Relaxed structures: Mg5Si3

In Mg5Si3, one Si atom in 12 (5-fold site) was replaced by Al, Ge or As. All runs used one cell of 32 atoms, in which the atoms and the lattice relaxed.

Mg5Si3 (Fmmm), relaxed in r2SCAN (our DFT code):
{"group": "Fmmm", "cell": {"a": 9.527, "b": 9.547, "c": 13.591}, "sites": [["Mg", "8e", 0.25, 0.25, 0], ["Mg", "16m", 0, 0.1777, 0.3536], ["Mg", "16n", 0.1783, 0, 0.1464], ["Si", "8f", 0.25, 0.25, 0.25], ["Si", "8g", 0.1228, 0, 0.5], ["Si", "8h", 0, 0.1229, 0]]}

Mg5Si3 (Fmmm), relaxed in PBEsol (VASP):
{"group": "Fmmm", "cell": {"a": 9.505, "b": 9.533, "c": 13.504}, "sites": [["Mg", "8e", 0.25, 0.25, 0], ["Mg", "16m", 0, 0.1751, 0.3519], ["Mg", "16n", 0.1754, 0, 0.1481], ["Si", "8f", 0.25, 0.25, 0.25], ["Si", "8g", 0.1236, 0, 0.5], ["Si", "8h", 0, 0.1238, 0]]}

Mg5Si3 (Fmmm), relaxed in LDA (our DFT code):
{"group": "Fmmm", "cell": {"a": 9.411, "b": 9.436, "c": 13.381}, "sites": [["Mg", "8e", 0.25, 0.25, 0], ["Mg", "16m", 0, 0.1757, 0.3521], ["Mg", "16n", 0.1759, 0, 0.148], ["Si", "8f", 0.25, 0.25, 0.25], ["Si", "8g", 0.1238, 0, 0.5], ["Si", "8h", 0, 0.1241, 0]]}

Mg5Si3 (Fmmm), relaxed in HSE06 (our DFT code):
{"group": "Fmmm", "cell": {"a": 9.511, "b": 9.529, "c": 13.733}, "sites": [["Mg", "8e", 0.25, 0.25, 0], ["Mg", "16m", 0, 0.1805, 0.3545], ["Mg", "16n", 0.1812, 0, 0.1455], ["Si", "8f", 0.25, 0.25, 0.25], ["Si", "8g", 0.123, 0, 0.5], ["Si", "8h", 0, 0.123, 0]]}

Mg5Si3 (Fmmm), relaxed in HISS (our DFT code):
{"group": "Fmmm", "cell": {"a": 9.493, "b": 9.515, "c": 13.759}, "sites": [["Mg", "8e", 0.25, 0.25, 0], ["Mg", "16m", 0, 0.1821, 0.3552], ["Mg", "16n", 0.1828, 0, 0.1448], ["Si", "8f", 0.25, 0.25, 0.25], ["Si", "8g", 0.1225, 0, 0.5], ["Si", "8h", 0, 0.1225, 0]]}

Al substituting for Si (5-fold site) in Mg5Si3 (Fmmm), 1 in 12, relaxed in r2SCAN (our DFT code):
{"group": "Cmm2", "cell": {"a": 9.539, "b": 13.566, "c": 9.628}, "sites": [["Al", "2b", 0, 0.5, 0.1274], ["Mg", "4d", 0.2461, 0, 0.9968], ["Mg", "4d", 0.2497, 0, 0.5014], ["Mg", "4e", 0, 0.1455, 0.4279], ["Mg", "4e", 0, 0.1468, 0.0718], ["Mg", "4e", 0, 0.3509, 0.9203], ["Mg", "4e", 0, 0.3534, 0.576], ["Mg", "8f", 0.1758, 0.1473, 0.7494], ["Mg", "8f", 0.1805, 0.3525, 0.2521], ["Si", "2a", 0, 0, 0.6271], ["Si", "2a", 0, 0, 0.8725], ["Si", "2b", 0, 0.5, 0.3762], ["Si", "4c", 0.25, 0.25, 0.0011], ["Si", "4c", 0.25, 0.25, 0.4992], ["Si", "4d", 0.1226, 0.5, 0.7509], ["Si", "4d", 0.1237, 0, 0.2499]]}

Al substituting for Si (5-fold site) in Mg5Si3 (Fmmm), 1 in 12, relaxed in PBEsol (VASP):
{"group": "Cmm2", "cell": {"a": 9.522, "b": 13.452, "c": 9.631}, "sites": [["Al", "2b", 0, 0.5, 0.125], ["Mg", "4d", 0.2457, 0, 0.9966], ["Mg", "4d", 0.2497, 0, 0.5012], ["Mg", "4e", 0, 0.1472, 0.4249], ["Mg", "4e", 0, 0.1484, 0.0754], ["Mg", "4e", 0, 0.3489, 0.9168], ["Mg", "4e", 0, 0.3522, 0.5774], ["Mg", "8f", 0.1739, 0.1487, 0.7496], ["Mg", "8f", 0.1775, 0.3507, 0.2532], ["Si", "2a", 0, 0, 0.6261], ["Si", "2a", 0, 0, 0.8724], ["Si", "2b", 0, 0.5, 0.3758], ["Si", "4c", 0.25, 0.25, 0.0019], ["Si", "4c", 0.25, 0.25, 0.5002], ["Si", "4d", 0.1234, 0.5, 0.7506], ["Si", "4d", 0.1247, 0, 0.2497]]}

Al substituting for Si (5-fold site) in Mg5Si3 (Fmmm), 1 in 12, relaxed in LDA (our DFT code):
{"group": "Cmm2", "cell": {"a": 9.422, "b": 13.327, "c": 9.537}, "sites": [["Al", "2b", 0, 0.5, 0.1251], ["Mg", "4d", 0.2458, 0, 0.9966], ["Mg", "4d", 0.2497, 0, 0.5012], ["Mg", "4e", 0, 0.1471, 0.4252], ["Mg", "4e", 0, 0.1482, 0.0748], ["Mg", "4e", 0, 0.349, 0.9173], ["Mg", "4e", 0, 0.3523, 0.5771], ["Mg", "8f", 0.1742, 0.1487, 0.7496], ["Mg", "8f", 0.1778, 0.3507, 0.2532], ["Si", "2a", 0, 0, 0.6258], ["Si", "2a", 0, 0, 0.8726], ["Si", "2b", 0, 0.5, 0.3761], ["Si", "4c", 0.25, 0.25, 0.002], ["Si", "4c", 0.25, 0.25, 0.5002], ["Si", "4d", 0.1237, 0.5, 0.7507], ["Si", "4d", 0.1251, 0, 0.2496]]}

Al substituting for Si (5-fold site) in Mg5Si3 (Fmmm), 1 in 12, relaxed in HSE06 (our DFT code):
{"group": "Cmm2", "cell": {"a": 9.531, "b": 13.681, "c": 9.624}, "sites": [["Al", "2b", 0, 0.5, 0.1276], ["Mg", "4d", 0.2458, 0, 0.9966], ["Mg", "4d", 0.2495, 0, 0.5014], ["Mg", "4e", 0, 0.1448, 0.4304], ["Mg", "4e", 0, 0.1458, 0.0688], ["Mg", "4e", 0, 0.3516, 0.9223], ["Mg", "4e", 0, 0.3545, 0.5735], ["Mg", "8f", 0.1781, 0.1462, 0.7494], ["Mg", "8f", 0.1834, 0.3531, 0.2527], ["Si", "2a", 0, 0, 0.6266], ["Si", "2a", 0, 0, 0.8724], ["Si", "2b", 0, 0.5, 0.3755], ["Si", "4c", 0.25, 0.25, 0.0013], ["Si", "4c", 0.25, 0.25, 0.4998], ["Si", "4d", 0.1226, 0.5, 0.7508], ["Si", "4d", 0.124, 0, 0.25]]}

Al substituting for Si (5-fold site) in Mg5Si3 (Fmmm), 1 in 12, relaxed in HISS (our DFT code):
{"group": "Cmm2", "cell": {"a": 9.519, "b": 13.709, "c": 9.602}, "sites": [["Al", "2b", 0, 0.5, 0.1286], ["Mg", "4d", 0.2456, 0, 0.9965], ["Mg", "4d", 0.2494, 0, 0.5014], ["Mg", "4e", 0, 0.144, 0.4321], ["Mg", "4e", 0, 0.1456, 0.0677], ["Mg", "4e", 0, 0.3525, 0.9239], ["Mg", "4e", 0, 0.3551, 0.5724], ["Mg", "8f", 0.1796, 0.1454, 0.7491], ["Mg", "8f", 0.1847, 0.3537, 0.2523], ["Si", "2a", 0, 0, 0.6274], ["Si", "2a", 0, 0, 0.8723], ["Si", "2b", 0, 0.5, 0.3755], ["Si", "4c", 0.25, 0.25, 0.0007], ["Si", "4c", 0.25, 0.25, 0.4994], ["Si", "4d", 0.1221, 0.5, 0.7509], ["Si", "4d", 0.1235, 0, 0.2501]]}

Ge substituting for Si (5-fold site) in Mg5Si3 (Fmmm), 1 in 12, relaxed in r2SCAN (our DFT code):
{"group": "Cmm2", "cell": {"a": 9.532, "b": 13.596, "c": 9.561}, "sites": [["Ge", "2b", 0, 0.5, 0.1238], ["Mg", "4d", 0.2488, 0, 0.9994], ["Mg", "4d", 0.2499, 0, 0.5003], ["Mg", "4e", 0, 0.1462, 0.4279], ["Mg", "4e", 0, 0.1464, 0.0727], ["Mg", "4e", 0, 0.3518, 0.9245], ["Mg", "4e", 0, 0.3532, 0.5727], ["Mg", "8f", 0.178, 0.1466, 0.7501], ["Mg", "8f", 0.1789, 0.3536, 0.2511], ["Si", "2a", 0, 0, 0.6271], ["Si", "2a", 0, 0, 0.8726], ["Si", "2b", 0, 0.5, 0.3757], ["Si", "4c", 0.25, 0.25, 0.0005], ["Si", "4c", 0.25, 0.25, 0.5], ["Si", "4d", 0.1228, 0, 0.2501], ["Si", "4d", 0.1229, 0.5, 0.7499]]}

Ge substituting for Si (5-fold site) in Mg5Si3 (Fmmm), 1 in 12, relaxed in PBEsol (VASP):
{"group": "Cmm2", "cell": {"a": 9.515, "b": 13.504, "c": 9.55}, "sites": [["Ge", "2b", 0, 0.5, 0.1226], ["Mg", "4d", 0.2486, 0, 0.9994], ["Mg", "4d", 0.2498, 0, 0.5003], ["Mg", "4e", 0, 0.148, 0.4252], ["Mg", "4e", 0, 0.148, 0.0754], ["Mg", "4e", 0, 0.3499, 0.9214], ["Mg", "4e", 0, 0.3516, 0.575], ["Mg", "8f", 0.1752, 0.1482, 0.7501], ["Mg", "8f", 0.176, 0.3519, 0.2512], ["Si", "2a", 0, 0, 0.6262], ["Si", "2a", 0, 0, 0.8733], ["Si", "2b", 0, 0.5, 0.3765], ["Si", "4c", 0.25, 0.25, 0.0006], ["Si", "4c", 0.25, 0.25, 0.5004], ["Si", "4d", 0.1235, 0, 0.2502], ["Si", "4d", 0.1236, 0.5, 0.75]]}

Ge substituting for Si (5-fold site) in Mg5Si3 (Fmmm), 1 in 12, relaxed in LDA (our DFT code):
{"group": "Cmm2", "cell": {"a": 9.42, "b": 13.382, "c": 9.451}, "sites": [["Ge", "2b", 0, 0.5, 0.1226], ["Mg", "4d", 0.2487, 0, 0.9994], ["Mg", "4d", 0.2498, 0, 0.5003], ["Mg", "4e", 0, 0.1478, 0.0746], ["Mg", "4e", 0, 0.1479, 0.4256], ["Mg", "4e", 0, 0.3503, 0.9224], ["Mg", "4e", 0, 0.3517, 0.5746], ["Mg", "8f", 0.1756, 0.1481, 0.7501], ["Mg", "8f", 0.1763, 0.352, 0.2512], ["Si", "2a", 0, 0, 0.6258], ["Si", "2a", 0, 0, 0.8736], ["Si", "2b", 0, 0.5, 0.3769], ["Si", "4c", 0.25, 0.25, 0.0006], ["Si", "4c", 0.25, 0.25, 0.5004], ["Si", "4d", 0.1238, 0, 0.2501], ["Si", "4d", 0.1239, 0.5, 0.7499]]}

Ge substituting for Si (5-fold site) in Mg5Si3 (Fmmm), 1 in 12, relaxed in HSE06 (our DFT code):
{"group": "Cmm2", "cell": {"a": 9.519, "b": 13.743, "c": 9.548}, "sites": [["Ge", "2b", 0, 0.5, 0.1241], ["Mg", "4d", 0.2486, 0, 0.9994], ["Mg", "4d", 0.2499, 0, 0.5003], ["Mg", "4e", 0, 0.1454, 0.4307], ["Mg", "4e", 0, 0.1455, 0.0699], ["Mg", "4e", 0, 0.3527, 0.9272], ["Mg", "4e", 0, 0.3541, 0.5698], ["Mg", "8f", 0.181, 0.1456, 0.75], ["Mg", "8f", 0.1819, 0.3544, 0.2511], ["Si", "2a", 0, 0, 0.627], ["Si", "2a", 0, 0, 0.8727], ["Si", "2b", 0, 0.5, 0.3762], ["Si", "4c", 0.25, 0.25, 0.0003], ["Si", "4c", 0.25, 0.25, 0.5], ["Si", "4d", 0.123, 0, 0.2502], ["Si", "4d", 0.123, 0.5, 0.75]]}

Ge substituting for Si (5-fold site) in Mg5Si3 (Fmmm), 1 in 12, relaxed in HISS (our DFT code):
{"group": "Cmm2", "cell": {"a": 9.502, "b": 13.77, "c": 9.527}, "sites": [["Ge", "2b", 0, 0.5, 0.1249], ["Mg", "4d", 0.2488, 0, 0.9994], ["Mg", "4d", 0.2499, 0, 0.5003], ["Mg", "4e", 0, 0.1446, 0.0678], ["Mg", "4e", 0, 0.1447, 0.4323], ["Mg", "4e", 0, 0.3537, 0.9294], ["Mg", "4e", 0, 0.3548, 0.5681], ["Mg", "8f", 0.1827, 0.1449, 0.75], ["Mg", "8f", 0.1835, 0.3552, 0.2511], ["Si", "2a", 0, 0, 0.6274], ["Si", "2a", 0, 0, 0.8721], ["Si", "2b", 0, 0.5, 0.3756], ["Si", "4c", 0.25, 0.25, 0.0003], ["Si", "4c", 0.25, 0.25, 0.5001], ["Si", "4d", 0.1225, 0, 0.2501], ["Si", "4d", 0.1226, 0.5, 0.75]]}

As substituting for Si (5-fold site) in Mg5Si3 (Fmmm), 1 in 12, relaxed in r2SCAN (our DFT code):
{"group": "Cmm2", "cell": {"a": 9.532, "b": 13.609, "c": 9.536}, "sites": [["As", "2b", 0, 0.5, 0.1178], ["Mg", "4d", 0.2478, 0, 0.9987], ["Mg", "4d", 0.2493, 0, 0.4994], ["Mg", "4e", 0, 0.146, 0.0731], ["Mg", "4e", 0, 0.1462, 0.4279], ["Mg", "4e", 0, 0.3489, 0.9191], ["Mg", "4e", 0, 0.352, 0.5716], ["Mg", "8f", 0.1772, 0.1465, 0.7506], ["Mg", "8f", 0.1801, 0.3521, 0.255], ["Si", "2a", 0, 0, 0.626], ["Si", "2a", 0, 0, 0.8716], ["Si", "2b", 0, 0.5, 0.3722], ["Si", "4c", 0.25, 0.25, 0.0042], ["Si", "4c", 0.25, 0.25, 0.5029], ["Si", "4d", 0.1232, 0, 0.2492], ["Si", "4d", 0.1236, 0.5, 0.7489]]}

As substituting for Si (5-fold site) in Mg5Si3 (Fmmm), 1 in 12, relaxed in PBEsol (VASP):
{"group": "Cmm2", "cell": {"a": 9.519, "b": 13.51, "c": 9.529}, "sites": [["As", "2b", 0, 0.5, 0.1172], ["Mg", "4d", 0.2476, 0, 0.9987], ["Mg", "4d", 0.2494, 0, 0.4994], ["Mg", "4e", 0, 0.1479, 0.4251], ["Mg", "4e", 0, 0.1481, 0.0764], ["Mg", "4e", 0, 0.3473, 0.9169], ["Mg", "4e", 0, 0.3506, 0.5741], ["Mg", "8f", 0.1752, 0.1481, 0.7506], ["Mg", "8f", 0.1763, 0.3506, 0.2545], ["Si", "2a", 0, 0, 0.6255], ["Si", "2a", 0, 0, 0.8722], ["Si", "2b", 0, 0.5, 0.3741], ["Si", "4c", 0.25, 0.25, 0.0035], ["Si", "4c", 0.25, 0.25, 0.5029], ["Si", "4d", 0.1239, 0, 0.2494], ["Si", "4d", 0.1243, 0.5, 0.749]]}

As substituting for Si (5-fold site) in Mg5Si3 (Fmmm), 1 in 12, relaxed in LDA (our DFT code):
{"group": "Cmm2", "cell": {"a": 9.422, "b": 13.385, "c": 9.431}, "sites": [["As", "2b", 0, 0.5, 0.117], ["Mg", "4d", 0.2477, 0, 0.9988], ["Mg", "4d", 0.2494, 0, 0.4993], ["Mg", "4e", 0, 0.1479, 0.4254], ["Mg", "4e", 0, 0.148, 0.0759], ["Mg", "4e", 0, 0.3475, 0.9175], ["Mg", "4e", 0, 0.3506, 0.5737], ["Mg", "8f", 0.1755, 0.1481, 0.7507], ["Mg", "8f", 0.1767, 0.3507, 0.2545], ["Si", "2a", 0, 0, 0.6251], ["Si", "2a", 0, 0, 0.8725], ["Si", "2b", 0, 0.5, 0.3741], ["Si", "4c", 0.25, 0.25, 0.0037], ["Si", "4c", 0.25, 0.25, 0.5029], ["Si", "4d", 0.1241, 0, 0.2493], ["Si", "4d", 0.1246, 0.5, 0.7489]]}

As substituting for Si (5-fold site) in Mg5Si3 (Fmmm), 1 in 12, relaxed in HSE06 (our DFT code):
{"group": "Cmm2", "cell": {"a": 9.525, "b": 13.744, "c": 9.522}, "sites": [["As", "2b", 0, 0.5, 0.1179], ["Mg", "4d", 0.2475, 0, 0.9987], ["Mg", "4d", 0.2493, 0, 0.4993], ["Mg", "4e", 0, 0.1451, 0.0701], ["Mg", "4e", 0, 0.1451, 0.4311], ["Mg", "4e", 0, 0.3501, 0.9222], ["Mg", "4e", 0, 0.353, 0.5686], ["Mg", "8f", 0.1797, 0.1454, 0.7505], ["Mg", "8f", 0.1839, 0.3528, 0.255], ["Si", "2a", 0, 0, 0.6258], ["Si", "2a", 0, 0, 0.8718], ["Si", "2b", 0, 0.5, 0.3716], ["Si", "4c", 0.25, 0.25, 0.004], ["Si", "4c", 0.25, 0.25, 0.5031], ["Si", "4d", 0.1233, 0, 0.2493], ["Si", "4d", 0.1236, 0.5, 0.749]]}

As substituting for Si (5-fold site) in Mg5Si3 (Fmmm), 1 in 12, relaxed in HISS (our DFT code):
{"group": "Cmm2", "cell": {"a": 9.513, "b": 13.75, "c": 9.505}, "sites": [["As", "2b", 0, 0.5, 0.1185], ["Mg", "4d", 0.2476, 0, 0.9987], ["Mg", "4d", 0.2493, 0, 0.4993], ["Mg", "4e", 0, 0.1443, 0.4327], ["Mg", "4e", 0, 0.1444, 0.0686], ["Mg", "4e", 0, 0.3509, 0.9235], ["Mg", "4e", 0, 0.3535, 0.5673], ["Mg", "8f", 0.1807, 0.1448, 0.7504], ["Mg", "8f", 0.1857, 0.3534, 0.2551], ["Si", "2a", 0, 0, 0.6265], ["Si", "2a", 0, 0, 0.8716], ["Si", "2b", 0, 0.5, 0.3708], ["Si", "4c", 0.25, 0.25, 0.004], ["Si", "4c", 0.25, 0.25, 0.5028], ["Si", "4d", 0.1229, 0, 0.2493], ["Si", "4d", 0.1231, 0.5, 0.7489]]}
